Relaxed surfaces of AlHfPtLi (F-43m)

Miller indices refer to the conventional cell with roughly a = 6.3 Å. A slab's termination, or an adsorbate's site, needn't be the most stable one. Unless it was free, the lattice is the bulk crystal's, which may come from another functional.

A (111) slab (4 Al, 4 Hf, 4 Li and 4 Pt atoms), relaxed in r2SCAN with the first 6 atoms held:
16
Lattice="4.4476 0 0 -2.2238 3.8517 0 0 0 28.618" pbc="T T F"
Pt 0 0 12.039
Al 0 2.568 12.947
Li 2.224 1.284 13.855
Hf 0 0 14.763
Pt 0 2.568 15.671
Al 2.224 1.284 16.579
Hf 0 2.568 7.523
Pt 2.224 1.284 8.441
Al 0 0 9.214
Li 0 2.568 10.234
Hf 2.224 1.284 11.125
Li 0 0 17.377
Hf 0 2.568 18.429
Pt 2.224 1.284 19.322
Al 0 0 19.931
Li 0 2.568 21.206

A (110) slab (7 Al, 7 Hf, 7 Li and 7 Pt atoms), relaxed in r2SCAN with the first 12 atoms held:
28
Lattice="4.4476 0 0 0 6.2899 0 0 0 28.3428" pbc="T T F"
Al 0 0 11.948
Pt 2.224 1.572 11.948
Hf 0 3.145 11.948
Li 2.224 4.717 11.948
Hf 2.224 0 14.171
Li 0 1.572 14.171
Al 2.224 3.145 14.171
Pt 0 4.717 14.171
Al 0 0 16.395
Pt 2.224 1.572 16.395
Hf 0 3.145 16.395
Li 2.224 4.717 16.395
Li 2.224 5.687 6.093
Al 0 0.2 7.533
Hf 0 3.329 7.505
Pt 2.224 1.706 7.687
Hf 2.224 6.242 9.644
Li 0 1.616 9.744
Al 2.224 3.191 9.735
Pt 0 4.697 9.763
Li 0 1.616 18.599
Al 2.224 3.191 18.608
Pt 0 4.697 18.58
Hf 2.224 6.242 18.699
Pt 2.224 1.706 20.656
Al 0 0.2 20.809
Hf 0 3.329 20.837
Li 2.224 5.687 22.249

A (331) slab (8 Al, 8 Hf, 8 Li and 8 Pt atoms), relaxed in r2SCAN with the first 12 atoms held:
32
Lattice="4.4476 0 0 2.2238 9.6933 0 0 0 26.1832" pbc="T T F"
Al 4.448 7.142 11.107
Li 2.224 5.612 11.468
Hf 4.448 4.081 11.829
Pt 2.224 2.551 12.19
Al 4.448 1.02 12.55
Li 4.448 9.183 12.911
Hf 2.224 7.653 13.272
Pt 4.448 6.122 13.633
Al 2.224 4.592 13.993
Li 4.448 3.061 14.354
Hf 2.224 1.531 14.715
Pt 0 0 15.076
Li 4.447 8.645 7.157
Hf 4.448 3.162 7.562
Pt 2.224 1.688 8.069
Al 4.448 0.172 8.25
Hf 2.224 6.724 8.93
Pt 4.448 5.143 9.352
Al 2.224 3.674 9.639
Li 4.448 2.059 10.093
Hf 2.224 0.424 10.348
Pt 2.224 8.637 10.788
Al 4.448 8.257 15.439
Li 2.224 6.732 15.702
Hf 4.448 5.109 16.194
Pt 2.224 3.61 16.516
Al 4.448 2.075 16.787
Hf 2.224 8.814 17.573
Pt 4.448 7.198 17.729
Al 2.224 5.864 18.084
Li 2.224 1.535 18.293
Li 4.448 4.03 18.797

A (221) slab (10 Al, 10 Hf, 10 Li and 10 Pt atoms), relaxed in r2SCAN with the first 16 atoms held:
40
Lattice="4.4476 0 0 0 13.3428 0 0 0 26.0073" pbc="T T F"
Li 2.224 5.93 11.169
Pt 0 12.602 11.169
Hf 0 4.448 11.693
Al 2.224 11.119 11.693
Pt 2.224 2.965 12.217
Li 0 9.636 12.217
Al 0 1.483 12.742
Hf 2.224 8.154 12.742
Li 2.224 0 13.266
Pt 0 6.671 13.266
Al 2.224 5.189 13.79
Hf 0 11.86 13.79
Li 0 3.706 14.314
Pt 2.224 10.378 14.314
Hf 2.224 2.224 14.838
Al 0 8.895 14.838
Hf 0 3.07 7.55
Li 2.224 12.172 7.618
Pt 2.224 1.671 8.21
Al 0 0.185 8.551
Hf 2.224 6.737 8.573
Pt 0 5.239 9.123
Al 2.224 3.804 9.569
Hf 0 10.452 9.573
Li 0 2.25 10.186
Pt 2.224 8.923 10.154
Hf 2.224 0.662 10.614
Al 0 7.479 10.562
Li 2.224 7.476 15.263
Pt 0 0.781 15.351
Al 2.224 12.602 15.79
Hf 0 5.925 15.936
Pt 2.224 4.439 16.421
Al 0 3.032 16.694
Hf 2.224 9.76 16.883
Pt 0 8.158 17.241
Li 0 12.255 17.333
Li 2.224 1.374 17.541
Al 2.224 6.895 17.734
Li 0 5.206 18.625
